Relaxed structures from a DFT study of a regular As-As bond near the interface of Al2O3 on As-terminated In0.5Ga0.5As(001)

They can include metastable forms and reference structures, such as a clean host or a free molecule. Learned potentials proposed many of the starting structures, and made any amorphous part.

A reaction's end (Al58As56Ga24H5In24O81, charge +1), relaxed in r2SCAN:
248
Lattice="11.849 0 0 0 11.7451 0 -0.5169 -0.4714 31.2563" pbc="T T T"
As 8.01 2.196 0.166
As 4.175 4.745 0.205
As 7.95 7.444 0.228
H 5.301 5.757 0.335
As 1.018 0.854 0.39
As 10.706 4.888 0.404
As 0.727 6.554 0.476
As 3.485 9.353 0.637
As 10.977 10.979 0.585
H 8.857 8.575 0.667
In 5.845 8.711 1.522
Ga 8.802 0.264 1.692
In 5.79 2.973 1.66
In 11.753 2.925 1.773
In -0.011 8.716 1.831
Ga 2.765 11.394 1.775
Ga 2.703 5.802 1.898
Ga 8.989 5.878 1.869
As 4.181 1.348 3.012
As 7.473 10.26 2.98
As 7.433 4.401 3.168
As 4.27 7.246 3.207
As 10.159 1.514 3.303
As 1.535 4.223 3.338
As 10.172 7.39 3.37
As 1.48 10.127 3.438
In 5.845 -0.069 4.531
Ga 2.933 2.772 4.707
Ga 8.731 2.932 4.719
In 5.794 5.771 4.722
In 11.765 5.795 4.732
Ga 8.737 8.839 4.693
In 11.696 -0.073 4.768
Ga 2.95 8.675 4.762
As 7.377 1.388 6.106
As 7.383 7.316 6.128
As 4.293 10.232 6.124
As 1.52 1.37 6.169
As 4.248 4.25 6.182
As 10.119 4.363 6.177
As 1.528 7.239 6.188
As 10.095 10.215 6.208
Ga 2.882 -0.108 7.626
Ga 8.733 -0.053 7.625
In -0.108 2.859 7.617
Ga 2.853 5.737 7.621
Ga 8.746 5.846 7.618
In -0.115 8.706 7.642
In 5.826 2.807 7.678
In 5.816 8.749 7.66
As 4.215 1.346 9.13
As 10.125 1.385 9.06
As 1.475 4.319 9.095
As 7.399 4.352 9.086
As 4.203 7.222 9.057
As 10.108 7.265 9.112
As 1.496 10.183 9.085
As 7.406 10.228 9.115
In -0.13 -0.09 10.541
Ga 8.777 2.867 10.519
Ga 2.832 8.656 10.537
In 5.816 -0.1 10.636
Ga 2.833 2.841 10.552
In -0.173 5.745 10.569
In 5.758 5.774 10.582
Ga 8.755 8.757 10.588
As 1.433 1.418 11.997
As 7.425 1.453 12.024
As 1.421 7.215 12.002
As 7.357 7.264 12.012
As 4.23 10.077 11.998
As 10.143 10.211 12.049
As 10.121 4.243 12.055
As 4.177 4.28 12.061
Ga 2.831 -0.133 13.303
Ga 8.696 5.743 13.413
Ga 8.81 0.017 13.486
Ga 2.714 5.705 13.483
In -0.14 8.684 13.518
In -0.131 2.815 13.61
In 5.836 2.871 13.565
In 5.794 8.661 13.609
As 4.171 1.271 14.783
As 1.47 10.279 14.824
As 4.043 7.139 14.938
As 10.011 7.169 14.876
As 7.457 10.299 14.886
As 1.422 4.28 15.136
As 7.351 4.45 15.06
As 10.161 1.368 15.151
Ga 8.822 8.809 16.32
Ga 2.88 8.876 16.279
In 5.654 -0.186 16.357
Ga 2.806 2.547 16.398
Ga 8.722 2.953 16.466
In 11.552 5.801 16.492
In -0.063 -0.215 16.617
In 5.54 5.734 16.586
As 0.789 7.989 17.503
As 6.614 7.988 17.505
H 8.437 0.344 17.726
As 7.33 1.383 17.745
As 2.143 0.612 17.783
As 4.569 3.525 17.762
As 10.679 9.482 17.939
As 4.703 9.623 17.864
As 9.983 4.513 18.226
H 1.124 7.708 18.955
Al 2.98 3.938 19.423
O 9.565 -0.279 19.736
O 1.376 4.642 19.736
Al -0.195 3.719 19.843
O 6.849 5.877 19.81
Al 6.892 7.824 19.902
O -0.037 1.93 19.953
Al 8.607 5.691 19.952
Al 1.547 1.038 20.076
Al 7.43 1.729 20.172
O 6.903 9.587 20.206
O 4.462 0.336 20.323
O 8.746 7.461 20.392
Al 10.368 1.016 20.485
O 9.104 2.306 20.505
Al 8.287 10.648 20.52
O 3.785 5.144 20.556
Al 5.575 10.797 20.596
O 2.707 2.493 20.668
O 6.062 2.78 20.697
Al 4.465 1.95 20.756
O 7.078 0.152 20.923
Al 5.443 5.723 20.86
Al 2.093 5.823 21.027
O 5.42 7.489 21.075
O 1.115 -0.142 21.274
O 2.596 7.501 21.398
O 11.112 3.841 21.569
O 8.711 4.936 21.581
O 0.345 6.373 21.579
Al 9.812 8.221 21.651
O -0.343 8.873 21.835
O 9.089 9.842 21.88
Al 9.303 3.299 21.992
Al 4.11 8.292 21.995
O 4.692 10.011 22.005
O 10.466 0.697 22.267
Al 6.146 3.307 22.449
O 6.209 5.107 22.394
Al 1.042 7.829 22.379
Al 0.615 10.38 22.356
O 4.38 2.635 22.496
O 1.943 4.741 22.487
O 7.761 2.526 22.627
Al 0.144 4.971 22.604
Al 2.665 3.167 22.691
Al 7.894 5.875 22.895
O 9.248 7.142 22.985
O 1.887 9.373 23.036
Al 9.698 10.815 23.216
Al 11.378 1.808 23.315
O 1.205 2.384 23.287
O 10.067 2.962 23.648
Al 4.749 10.951 23.566
O 5.845 0.721 23.726
O 4.064 7.695 23.704
O 11.377 10.696 23.816
O 8.427 -0.019 24.001
Al 7.436 1.44 23.983
O 3.487 0.488 24.116
O 1.203 7.252 24.075
O 7.046 7.018 24.227
O 6.081 3.126 24.303
O 11.403 5.14 24.295
Al 4.59 1.921 24.403
O 8.285 4.827 24.354
O 6.087 9.991 24.376
Al 2.544 8.528 24.547
O 9.013 9.404 24.542
O 3.175 3.264 24.601
Al 8.761 7.682 24.622
Al 5.348 7.153 24.772
Al 9.921 4.256 24.864
O 3.714 9.941 24.852
O -0.075 1.375 25.005
Al 7.671 10.414 24.973
Al 6.646 4.617 25.071
Al 1.492 2.365 25.185
O 5.072 5.446 25.256
Al 0.794 6.022 25.299
Al -0.169 -0.315 25.385
Al 2.972 -0.324 25.669
O 7.865 1.626 25.777
Al 3.567 4.57 25.791
O 2.452 5.863 25.933
O 9.496 6.934 25.978
Al 5.264 9.822 25.988
O 1.302 10.724 25.982
O 4.892 1.947 26.242
O 0.94 3.66 26.22
O 2.404 1.276 26.287
O 5.267 8.062 26.301
O 2.18 8.396 26.308
O 9.828 3.419 26.411
O 10.273 -0.013 26.457
Al 9.496 1.626 26.559
O 7.053 10.204 26.614
Al 6.519 2.307 26.706
O 6.799 4.064 26.714
O 0.268 6.646 26.887
O 4.361 11.09 26.884
Al 10.568 7.475 27.224
O 11.093 9.184 27.246
Al 1.08 9.488 27.326
O 3.445 3.809 27.448
Al 3.474 1.995 27.516
Al 2.112 6.935 27.458
Al 1.065 3.618 27.96
Al 5.17 7.585 28.028
Al 10.532 10.749 27.951
Al 9.656 3.675 28.246
O 3.795 6.496 28.242
O 9.341 1.902 28.331
Al 6.726 4.811 28.303
Al 7.601 9.992 28.296
O 6.844 1.985 28.374
O 6.561 6.544 28.357
O 0.345 11.065 28.434
O 8.32 8.462 28.524
O 1.766 2.07 28.637
Al 4.696 11.198 28.647
O 11.31 4.064 28.664
O 8.429 4.86 28.742
O 1.647 5.245 28.698
O 1.728 8.404 28.656
O 8.968 11.1 28.675
O 10.298 6.713 28.823
O 4.652 9.127 28.77
O 4.399 1.316 28.91
Al 3.581 4.861 28.961
O 6.474 11.162 29.042
Al 8.389 6.804 29.09
Al 7.963 0.805 29.16
O 5.388 4.071 29.172
O 2.901 11.012 29.183
Al 1.469 0.394 29.286
Al -0.127 5.686 29.344
Al 3.013 9.239 29.57
Al 5.643 2.34 29.658
H 10.265 10.071 30.41

A reaction's end (Al58As56Ga24H5In24O81, charge +1), relaxed in r2SCAN:
248
Lattice="11.849 0 0 0 11.7451 0 -0.5169 -0.4714 31.2563" pbc="T T T"
As 0.946 0.739 0.219
As 7.967 2.123 0.239
As 4.146 4.696 0.19
As 8.157 7.7 0.295
As 10.679 4.828 0.392
H 5.255 5.719 0.383
As 0.686 6.512 0.502
As 3.494 9.354 0.614
As 9.637 9.691 0.726
In -0.013 2.754 1.573
In 5.794 8.726 1.592
Ga 2.668 11.461 1.6
In 5.723 2.942 1.711
Ga 8.534 0.059 1.763
Ga 2.646 5.709 1.907
Ga 9.043 5.897 1.887
In 11.723 8.572 1.981
As 4.121 1.286 3.018
As 10.117 1.397 3.125
As 7.406 4.406 3.128
As 4.204 7.18 3.193
As 7.297 10.172 3.205
As 1.444 4.112 3.304
As 1.433 10.138 3.324
As 10.148 7.238 3.559
Ga 8.71 2.824 4.604
Ga 2.87 2.714 4.69
In 5.736 5.713 4.715
Ga 2.837 8.634 4.699
In 11.612 11.616 4.691
In 5.684 11.655 4.653
In 11.755 5.615 4.822
Ga 8.677 8.738 4.796
As 1.444 1.291 6.142
As 7.344 1.353 6.092
As 4.19 4.192 6.175
As 10.042 4.211 6.186
As 1.482 7.18 6.184
As 7.302 7.223 6.181
As 4.157 10.144 6.157
As 10.064 10.173 6.217
Ga 8.688 -0.098 7.62
In 11.696 2.761 7.629
Ga 2.817 5.691 7.621
Ga 8.691 5.743 7.623
In 11.689 8.646 7.64
Ga 2.784 11.577 7.639
In 5.783 2.759 7.666
In 5.736 8.694 7.676
As 4.161 1.291 9.114
As 10.075 1.317 9.087
As 1.428 4.261 9.083
As 7.345 4.282 9.111
As 4.148 7.164 9.086
As 10.059 7.194 9.099
As 1.43 10.119 9.113
As 7.352 10.178 9.104
Ga 2.794 2.793 10.543
Ga 8.736 2.81 10.535
In 5.768 -0.144 10.628
In 11.668 -0.149 10.566
In 5.716 5.723 10.597
In 11.639 5.693 10.563
Ga 2.782 8.606 10.559
Ga 8.708 8.7 10.572
As 1.397 1.372 11.999
As 7.38 1.399 12.033
As 1.376 7.16 12.019
As 7.318 7.219 12.017
As 4.19 10.035 12.008
As 4.134 4.229 12.069
As 10.087 4.197 12.061
As 10.09 10.151 12.057
Ga 2.798 -0.169 13.312
Ga 8.668 5.705 13.413
Ga 8.772 -0.029 13.49
Ga 2.683 5.659 13.495
In -0.177 8.643 13.524
In -0.154 2.776 13.613
In 5.803 2.831 13.569
In 5.761 8.624 13.613
As 4.141 1.237 14.795
As 1.437 10.241 14.832
As 9.977 7.132 14.883
As 7.425 10.259 14.896
As 4.015 7.099 14.951
As 7.325 4.414 15.061
As 10.138 1.327 15.152
As 1.398 4.236 15.151
Ga 2.854 8.845 16.288
Ga 8.795 8.774 16.326
In 5.628 -0.219 16.363
Ga 2.784 2.505 16.419
Ga 8.705 2.92 16.458
In 11.534 5.774 16.486
In -0.084 -0.247 16.63
In 5.53 5.706 16.595
As 0.763 7.958 17.515
As 6.589 7.967 17.515
H 8.422 0.314 17.723
As 7.319 1.354 17.745
As 2.129 0.571 17.802
As 4.559 3.49 17.779
As 10.652 9.449 17.944
As 4.674 9.598 17.876
As 9.979 4.506 18.237
H 1.092 7.665 18.966
Al 2.992 3.969 19.431
O 9.593 -0.249 19.728
O 1.39 4.675 19.742
Al -0.178 3.745 19.847
O 6.87 5.897 19.826
Al 6.909 7.847 19.907
O -0.009 1.957 19.961
Al 8.628 5.713 19.958
Al 1.569 1.056 20.089
Al 7.458 1.745 20.161
O 6.926 9.617 20.191
O 4.501 0.374 20.316
O 8.761 7.485 20.412
Al 10.391 1.046 20.477
O 9.126 2.332 20.502
Al 8.316 10.672 20.509
O 3.806 5.175 20.56
Al 5.605 10.831 20.598
Al 4.502 1.999 20.718
O 2.725 2.522 20.679
O 6.109 2.815 20.687
O 7.112 0.175 20.934
Al 5.465 5.753 20.873
Al 2.111 5.858 21.03
O 5.443 7.519 21.086
O 1.146 -0.109 21.303
O 2.616 7.533 21.41
O 11.138 3.861 21.579
O 8.746 4.964 21.591
O 0.363 6.406 21.584
Al 9.84 8.256 21.656
O -0.316 8.904 21.861
O 9.117 9.88 21.877
Al 9.329 3.321 21.99
Al 4.132 8.327 21.997
O 4.721 10.047 22.006
O 10.488 0.734 22.261
Al 6.183 3.336 22.439
O 6.244 5.139 22.406
Al 1.064 7.85 22.404
Al 0.646 10.407 22.377
O 4.422 2.673 22.48
O 1.961 4.768 22.486
O 7.794 2.557 22.634
Al 0.163 5.004 22.606
Al 2.7 3.193 22.662
Al 7.936 5.915 22.896
O 9.299 7.173 22.998
O 1.907 9.391 23.059
Al 9.73 10.872 23.204
Al 11.414 1.84 23.309
O 1.244 2.413 23.284
Al 4.781 10.993 23.561
O 5.881 0.756 23.741
O 10.089 2.977 23.652
O 4.097 7.731 23.707
O 11.405 10.762 23.823
O 8.464 0.035 24.016
Al 7.461 1.491 24.003
O 3.524 0.53 24.1
O 1.243 7.248 24.093
O 7.087 7.07 24.209
O 6.127 3.154 24.299
O 11.416 5.17 24.297
Al 4.627 1.964 24.403
O 8.33 4.875 24.368
O 6.119 10.03 24.38
O 9.052 9.454 24.517
O 3.22 3.318 24.587
Al 8.792 7.736 24.618
Al 2.57 8.551 24.559
Al 5.39 7.187 24.757
O 3.746 9.978 24.847
Al 9.955 4.264 24.859
O -0.047 1.448 25.02
Al 7.707 10.451 24.952
Al 6.689 4.645 25.061
Al 1.531 2.435 25.167
O 5.127 5.484 25.242
Al 0.863 5.978 25.316
Al -0.128 -0.247 25.389
Al 3.006 -0.27 25.65
O 7.887 1.66 25.813
Al 3.623 4.622 25.781
O 2.536 5.939 25.943
O 1.345 10.771 25.948
O 9.464 7.071 26.05
Al 5.273 9.842 25.973
O 4.93 2.011 26.247
O 1 3.79 26.169
O 2.444 1.341 26.255
O 5.313 8.085 26.295
O 2.216 8.461 26.319
O 9.864 3.458 26.427
O 10.312 0.041 26.471
Al 9.529 1.671 26.569
O 7.118 10.167 26.603
Al 6.549 2.358 26.749
O 6.839 4.119 26.714
O 0.315 6.673 26.874
O 4.419 11.149 26.854
Al 10.657 7.526 27.203
O 11.133 9.245 27.315
O 3.486 3.883 27.44
Al 1.143 9.582 27.351
Al 3.488 2.069 27.509
Al 2.172 7.002 27.464
Al 1.132 3.713 27.93
Al 5.232 7.632 28.03
Al 10.627 10.856 27.985
Al 9.717 3.707 28.276
Al 6.765 4.867 28.294
O 3.872 6.546 28.258
Al 7.6 10.154 28.27
O 9.403 1.937 28.352
O 6.907 2.099 28.428
O 6.69 6.636 28.359
O 0.461 11.154 28.372
O 1.828 2.164 28.578
O 11.369 4.145 28.634
Al 4.722 11.295 28.62
O 1.696 5.337 28.689
O 1.794 8.462 28.658
O 8.369 8.595 28.732
O 4.745 9.184 28.75
O 9.028 11.138 28.714
O 8.467 4.882 28.763
O 10.319 6.792 28.819
O 4.442 1.398 28.884
Al 3.627 4.914 28.974
O 6.502 11.284 29.003
Al 8.032 0.906 29.219
O 5.427 4.163 29.18
Al 8.46 6.733 29.168
O 2.975 11.062 29.157
Al 1.547 0.494 29.338
Al -0.076 5.749 29.361
H 8.953 8.916 29.458
Al 3.093 9.294 29.569
Al 5.659 2.415 29.701
H 9.807 9.411 30.625

A reaction's end (Al58As56Ga24H5In24O81, charge +1), relaxed in HSE06:
248
Lattice="11.849 0 0 0 11.7451 0 -0.5169 -0.4714 31.2563" pbc="T T T"
As 8.015 2.204 0.157
As 4.195 4.759 0.202
As 7.957 7.46 0.237
H 5.314 5.779 0.33
As 1.015 0.855 0.394
As 10.71 4.894 0.4
As 0.72 6.556 0.472
As 3.475 9.338 0.641
As 10.982 10.99 0.59
H 8.867 8.588 0.68
In 5.844 8.719 1.514
In 5.789 2.976 1.647
Ga 8.802 0.271 1.693
In 11.755 2.932 1.767
In -0.009 8.722 1.82
Ga 2.77 11.397 1.771
Ga 2.706 5.814 1.884
Ga 8.987 5.878 1.867
As 4.189 1.355 3.006
As 7.467 10.265 2.973
As 7.429 4.398 3.159
As 4.277 7.255 3.198
As 10.167 1.522 3.297
As 1.534 4.234 3.325
As 10.181 7.394 3.359
As 1.477 10.131 3.428
In 5.848 -0.061 4.528
Ga 2.932 2.78 4.699
Ga 8.736 2.938 4.717
In 5.797 5.777 4.711
In 11.769 5.803 4.724
Ga 8.74 8.843 4.684
In 11.699 -0.069 4.761
Ga 2.95 8.681 4.756
As 7.376 1.395 6.102
As 7.381 7.32 6.12
As 4.297 10.241 6.118
As 1.515 1.377 6.163
As 4.253 4.26 6.173
As 10.128 4.372 6.172
As 1.524 7.246 6.184
As 10.1 10.222 6.201
Ga 2.882 -0.099 7.623
Ga 8.736 -0.047 7.622
In -0.107 2.867 7.612
Ga 2.854 5.745 7.617
Ga 8.748 5.854 7.615
In -0.114 8.715 7.636
In 5.826 2.817 7.67
In 5.818 8.756 7.651
As 4.221 1.357 9.126
As 10.132 1.394 9.058
As 1.472 4.325 9.092
As 7.395 4.359 9.083
As 4.209 7.232 9.054
As 10.115 7.275 9.11
As 1.492 10.191 9.082
As 7.404 10.232 9.11
In -0.129 -0.082 10.541
Ga 8.777 2.874 10.519
Ga 2.833 8.666 10.536
In 5.819 -0.091 10.628
Ga 2.835 2.851 10.553
In -0.17 5.755 10.565
In 5.759 5.783 10.578
Ga 8.757 8.764 10.588
As 1.43 1.427 11.997
As 7.421 1.458 12.024
As 1.419 7.224 12.003
As 7.352 7.271 12.011
As 4.237 10.089 11.996
As 4.184 4.291 12.062
As 10.126 4.255 12.052
As 10.148 10.22 12.05
Ga 2.836 -0.122 13.303
Ga 8.695 5.75 13.413
Ga 8.81 0.023 13.489
Ga 2.717 5.717 13.486
In -0.138 8.693 13.518
In -0.131 2.826 13.607
In 5.836 2.877 13.564
In 5.794 8.672 13.605
As 4.174 1.285 14.79
As 1.474 10.286 14.822
As 4.051 7.156 14.942
As 10.015 7.178 14.875
As 7.447 10.305 14.89
As 1.415 4.292 15.136
As 7.346 4.456 15.061
As 10.165 1.379 15.151
Ga 8.824 8.819 16.316
Ga 2.88 8.889 16.288
In 5.654 -0.172 16.361
Ga 2.802 2.565 16.401
Ga 8.726 2.965 16.471
In 11.551 5.814 16.492
In -0.052 -0.2 16.602
In 5.538 5.743 16.583
As 0.776 8.007 17.493
As 6.607 7.996 17.506
H 8.445 0.353 17.725
As 7.335 1.387 17.746
As 2.154 0.612 17.78
As 4.581 3.53 17.761
As 10.684 9.504 17.919
As 4.718 9.631 17.864
As 9.996 4.514 18.23
H 1.107 7.722 18.944
Al 2.99 3.925 19.435
O 9.557 -0.28 19.742
O 1.386 4.628 19.747
O 6.855 5.877 19.819
Al -0.186 3.708 19.853
Al 6.891 7.817 19.906
O -0.038 1.919 19.958
Al 8.612 5.691 19.958
Al 1.544 1.021 20.078
Al 7.431 1.719 20.177
O 6.904 9.579 20.216
O 4.456 0.32 20.335
O 8.75 7.459 20.394
Al 10.366 1.008 20.491
O 9.104 2.299 20.512
Al 8.282 10.644 20.523
O 3.794 5.134 20.565
Al 5.57 10.783 20.596
O 2.717 2.48 20.68
O 6.06 2.762 20.707
Al 4.468 1.93 20.772
O 7.07 0.142 20.918
Al 5.449 5.716 20.866
Al 2.103 5.808 21.038
O 5.42 7.479 21.084
O 1.093 -0.159 21.27
O 2.598 7.49 21.403
O 11.12 3.828 21.577
O 8.72 4.926 21.582
O 0.359 6.351 21.59
Al 9.794 8.219 21.663
O -0.354 8.848 21.843
O 9.088 9.844 21.883
Al 9.308 3.289 21.997
Al 4.109 8.284 22.001
O 4.691 10.002 22.012
O 10.464 0.69 22.272
O 6.218 5.093 22.396
Al 1.042 7.815 22.378
Al 0.597 10.363 22.353
O 4.386 2.621 22.507
Al 6.15 3.292 22.457
O 1.957 4.729 22.496
O 7.764 2.514 22.633
Al 0.161 4.949 22.614
Al 2.673 3.154 22.692
Al 7.898 5.849 22.898
O 9.208 7.142 22.988
O 1.875 9.363 23.03
Al 9.69 10.814 23.221
Al 11.388 1.802 23.307
O 1.209 2.384 23.283
O 10.076 2.951 23.648
Al 4.745 10.946 23.572
O 5.848 0.716 23.741
O 4.057 7.693 23.71
O 11.364 10.68 23.819
O 8.421 -0.029 24.014
Al 7.436 1.437 23.993
O 3.494 0.48 24.123
O 1.2 7.251 24.076
O 6.088 3.127 24.311
O 11.41 5.131 24.302
O 7.028 6.957 24.273
Al 4.593 1.915 24.412
O 8.299 4.81 24.351
O 6.073 9.981 24.381
Al 2.534 8.527 24.544
O 8.984 9.386 24.539
O 3.173 3.251 24.602
Al 8.739 7.666 24.633
Al 5.323 7.136 24.788
Al 9.93 4.239 24.863
O 3.705 9.935 24.854
O -0.053 1.357 24.986
Al 7.656 10.405 24.971
Al 6.642 4.643 25.058
Al 1.5 2.352 25.183
O 5.043 5.432 25.256
Al 0.786 6.037 25.304
Al -0.167 -0.321 25.381
Al 2.973 -0.33 25.672
O 7.865 1.629 25.779
Al 3.544 4.556 25.796
O 2.435 5.854 25.94
O 9.5 6.942 25.981
Al 5.254 9.811 25.991
O 1.301 10.717 25.982
O 4.891 1.953 26.246
O 0.949 3.636 26.225
O 2.409 1.265 26.289
O 5.254 8.053 26.309
O 2.166 8.389 26.301
O 9.832 3.41 26.413
O 10.287 0.003 26.46
Al 9.487 1.627 26.57
O 7.043 10.191 26.611
Al 6.517 2.33 26.69
O 6.798 4.085 26.703
O 0.261 6.649 26.896
O 4.358 11.08 26.884
Al 10.561 7.481 27.231
O 11.09 9.189 27.25
Al 1.075 9.483 27.324
Al 3.471 1.99 27.517
O 3.435 3.803 27.454
Al 2.108 6.936 27.457
Al 10.538 10.757 27.949
Al 1.071 3.609 27.961
Al 5.16 7.581 28.036
Al 9.654 3.676 28.248
O 3.786 6.494 28.246
O 9.335 1.905 28.335
Al 6.724 4.816 28.299
Al 7.602 9.989 28.288
O 6.844 1.99 28.356
O 6.552 6.546 28.373
O 0.35 11.06 28.437
O 8.319 8.46 28.522
O 1.772 2.062 28.641
O 1.735 8.409 28.648
Al 4.698 11.196 28.643
O 11.311 4.06 28.657
O 8.425 4.863 28.737
O 1.643 5.235 28.703
O 8.966 11.102 28.659
O 10.294 6.712 28.825
O 4.654 9.124 28.776
O 4.402 1.311 28.907
Al 3.573 4.857 28.959
O 6.478 11.162 29.034
Al 7.953 0.803 29.147
Al 8.384 6.808 29.095
O 5.388 4.067 29.164
O 2.909 11.012 29.192
Al 1.474 0.388 29.288
Al -0.13 5.68 29.335
Al 5.647 2.339 29.64
Al 3.015 9.24 29.572
H 10.254 10.099 30.413

A reaction's end (Al58As56Ga24H5In24O81, charge +1), relaxed in HSE06:
248
Lattice="11.849 0 0 0 11.7451 0 -0.5169 -0.4714 31.2563" pbc="T T T"
As 0.94 0.738 0.216
As 7.971 2.128 0.236
As 4.161 4.707 0.188
As 8.159 7.713 0.304
As 10.681 4.828 0.386
H 5.265 5.736 0.382
As 0.674 6.51 0.498
As 3.479 9.34 0.616
As 9.632 9.685 0.738
In -0.015 2.755 1.566
In 5.785 8.737 1.589
Ga 2.667 11.462 1.593
In 5.715 2.943 1.702
Ga 8.529 0.059 1.763
Ga 2.645 5.716 1.895
Ga 9.041 5.893 1.883
In 11.722 8.57 1.977
As 4.124 1.286 3.013
As 10.119 1.398 3.119
As 7.398 4.4 3.119
As 4.206 7.183 3.185
As 7.288 10.174 3.199
As 1.437 4.117 3.292
As 1.428 10.137 3.315
As 10.151 7.235 3.553
Ga 8.707 2.823 4.6
Ga 2.864 2.715 4.682
In 5.734 5.713 4.705
Ga 2.832 8.634 4.694
In 11.61 11.614 4.683
In 5.68 11.654 4.651
In 11.753 5.615 4.816
Ga 8.673 8.736 4.789
As 1.435 1.291 6.136
As 7.335 1.352 6.088
As 4.189 4.194 6.166
As 10.043 4.212 6.181
As 1.473 7.18 6.181
As 7.295 7.22 6.175
As 4.156 10.144 6.153
As 10.064 10.173 6.21
Ga 8.684 -0.099 7.617
In 11.691 2.761 7.625
Ga 2.813 5.691 7.618
Ga 8.689 5.743 7.621
In 11.683 8.648 7.635
Ga 2.779 11.579 7.637
In 5.778 2.762 7.66
In 5.733 8.693 7.669
As 4.162 1.295 9.11
As 10.076 1.317 9.084
As 1.419 4.261 9.081
As 7.336 4.282 9.107
As 4.148 7.166 9.083
As 10.06 7.196 9.097
As 1.42 10.12 9.11
As 7.344 10.175 9.1
Ga 2.79 2.795 10.544
Ga 8.731 2.809 10.534
In 5.765 -0.143 10.621
In 11.664 -0.148 10.566
In 5.713 5.724 10.594
In 11.637 5.696 10.561
Ga 2.779 8.609 10.557
Ga 8.704 8.7 10.572
As 1.389 1.374 11.999
As 7.37 1.398 12.033
As 1.37 7.161 12.019
As 7.308 7.22 12.016
As 4.192 10.04 12.004
As 4.136 4.231 12.07
As 10.087 4.2 12.058
As 10.089 10.153 12.059
Ga 2.799 -0.164 13.312
Ga 8.662 5.705 13.411
Ga 8.767 -0.029 13.493
Ga 2.682 5.664 13.498
In -0.179 8.646 13.524
In -0.159 2.781 13.61
In 5.799 2.831 13.569
In 5.756 8.628 13.61
As 4.14 1.243 14.802
As 1.436 10.242 14.83
As 9.976 7.134 14.881
As 7.41 10.261 14.899
As 4.018 7.108 14.954
As 7.317 4.414 15.063
As 10.139 1.332 15.152
As 1.387 4.242 15.151
Ga 8.79 8.777 16.318
Ga 2.851 8.851 16.293
In 5.623 -0.211 16.368
Ga 2.776 2.518 16.422
Ga 8.707 2.927 16.464
In 11.529 5.783 16.486
In -0.077 -0.237 16.618
In 5.524 5.709 16.592
As 0.744 7.974 17.501
As 6.579 7.97 17.515
H 8.429 0.317 17.722
As 7.321 1.354 17.747
As 2.137 0.566 17.797
As 4.569 3.491 17.776
As 10.649 9.466 17.923
As 4.684 9.599 17.874
As 9.989 4.506 18.241
H 1.069 7.68 18.951
Al 3.003 3.961 19.442
O 9.588 -0.242 19.735
O 1.403 4.665 19.754
O 6.878 5.902 19.835
Al -0.167 3.739 19.856
Al 6.91 7.847 19.91
O -0.007 1.952 19.965
Al 8.635 5.718 19.966
Al 1.567 1.042 20.089
Al 7.462 1.738 20.165
O 6.931 9.615 20.198
O 4.502 0.362 20.325
O 8.766 7.488 20.415
Al 10.391 1.047 20.486
O 9.127 2.333 20.508
Al 8.317 10.674 20.511
O 3.817 5.169 20.568
Al 5.608 10.823 20.603
Al 4.507 1.981 20.734
O 2.738 2.512 20.688
O 6.109 2.801 20.696
O 7.109 0.17 20.932
Al 5.473 5.751 20.879
Al 2.124 5.848 21.042
O 5.447 7.514 21.094
O 1.13 -0.123 21.299
O 2.624 7.525 21.417
O 11.148 3.853 21.587
O 8.755 4.962 21.595
O 0.381 6.391 21.593
Al 9.83 8.259 21.667
O -0.321 8.886 21.868
O 9.124 9.888 21.878
Al 9.334 3.319 21.995
Al 4.136 8.323 22.004
O 4.724 10.042 22.014
O 10.489 0.737 22.268
Al 6.188 3.328 22.444
O 6.253 5.129 22.408
Al 1.069 7.841 22.404
Al 0.634 10.395 22.375
O 4.43 2.662 22.489
O 1.976 4.759 22.493
O 7.799 2.553 22.64
Al 0.181 4.99 22.614
Al 2.71 3.185 22.662
Al 7.94 5.901 22.901
O 9.276 7.177 23.001
O 1.9 9.385 23.056
Al 9.726 10.876 23.21
Al 11.423 1.843 23.304
O 1.251 2.415 23.283
Al 4.782 10.99 23.569
O 10.097 2.977 23.652
O 4.097 7.733 23.714
O 5.886 0.752 23.756
O 11.399 10.756 23.825
O 8.461 0.033 24.025
Al 7.462 1.493 24.012
O 3.534 0.525 24.106
O 1.248 7.246 24.093
O 7.079 7.039 24.233
O 6.135 3.152 24.305
O 11.428 5.164 24.303
Al 4.631 1.959 24.411
O 8.34 4.869 24.371
O 6.11 10.024 24.386
O 9.032 9.449 24.511
O 3.225 3.311 24.588
Al 8.779 7.731 24.624
Al 2.566 8.551 24.558
Al 5.38 7.179 24.768
Al 9.963 4.258 24.86
O 3.742 9.975 24.851
Al 7.697 10.45 24.949
O -0.03 1.442 25.006
Al 6.687 4.657 25.054
Al 1.542 2.429 25.165
O 5.114 5.476 25.241
Al 0.864 5.989 25.32
Al -0.122 -0.245 25.386
Al 3.01 -0.272 25.653
O 7.891 1.665 25.816
Al 3.611 4.614 25.784
O 2.532 5.936 25.949
O 1.347 10.771 25.949
O 9.469 7.086 26.049
Al 5.269 9.836 25.978
O 1.015 3.778 26.172
O 2.452 1.337 26.256
O 4.932 2.016 26.251
O 5.311 8.081 26.303
O 2.205 8.457 26.313
O 9.87 3.455 26.429
O 10.328 0.057 26.476
Al 9.526 1.675 26.578
O 7.113 10.167 26.6
Al 6.551 2.373 26.739
O 6.838 4.133 26.708
O 0.314 6.675 26.879
O 4.419 11.143 26.856
Al 10.658 7.532 27.205
O 11.135 9.25 27.318
Al 1.142 9.581 27.349
O 3.483 3.881 27.444
Al 3.489 2.068 27.51
Al 2.172 7.004 27.464
Al 1.143 3.711 27.929
Al 5.23 7.63 28.038
Al 10.635 10.863 27.983
Al 9.721 3.711 28.279
Al 6.767 4.868 28.294
O 3.87 6.546 28.262
Al 7.601 10.161 28.262
O 9.402 1.944 28.356
O 6.911 2.105 28.417
O 6.686 6.633 28.372
O 0.468 11.149 28.375
O 1.836 2.16 28.579
O -0.474 4.144 28.628
O 1.804 8.468 28.65
Al 4.726 11.297 28.617
O 1.698 5.334 28.691
O 8.356 8.602 28.743
O 9.03 11.144 28.7
O 8.468 4.886 28.76
O 10.316 6.793 28.815
O 4.749 9.182 28.755
O 4.447 1.397 28.881
Al 3.627 4.913 28.972
O 6.506 11.288 28.998
Al 8.03 0.91 29.211
O 5.431 4.16 29.179
Al 8.458 6.734 29.173
O 2.986 11.064 29.166
Al 1.553 0.492 29.34
Al -0.076 5.747 29.352
H 8.92 8.918 29.48
Al 3.098 9.297 29.57
Al 5.666 2.413 29.689
H 9.79 9.427 30.639
